Relaxed surfaces of AlTe (C2/m)

Miller indices refer to the conventional cell with roughly a = 18.3 Å, b = 4.1 Å, c = 15.6 Å, beta = 119.0°. A slab's termination, or an adsorbate's site, needn't be the most stable one. Unless it was free, the lattice is the bulk crystal's, which may come from another functional.

A (100) slab (16 Al and 16 Te atoms), relaxed in r2SCAN+rVV10:
32
Lattice="4.0911 0 0 0 15.4466 0 0 0 27.8674" pbc="T T F"
Te 0 12.098 7.158
Te 2.046 0.141 7.368
Te 2.046 8.376 7.906
Te 0 3.82 8.122
Al 2.046 10.989 8.455
Al 0 14.371 8.612
Al 2.046 2.289 8.917
Al 0 7.824 9.56
Al 0 5.394 10.317
Al 2.046 10.915 10.963
Al 0 14.336 11.216
Al 2.046 2.221 11.431
Te 0 9.386 11.759
Te 2.046 4.836 11.978
Te 2.046 13.105 12.451
Te 0 1.122 12.731
Te 2.046 7.72 15.136
Te 0 11.183 15.416
Te 0 4.005 15.89
Te 2.046 14.902 16.108
Al 0 6.621 16.437
Al 2.046 9.952 16.651
Al 0 13.373 16.905
Al 2.046 3.447 17.55
Al 2.046 1.018 18.307
Al 0 6.552 18.95
Al 2.046 9.917 19.255
Al 0 13.299 19.413
Te 2.046 5.021 19.745
Te 0 0.466 19.961
Te 0 8.7 20.5
Te 2.046 12.19 20.709
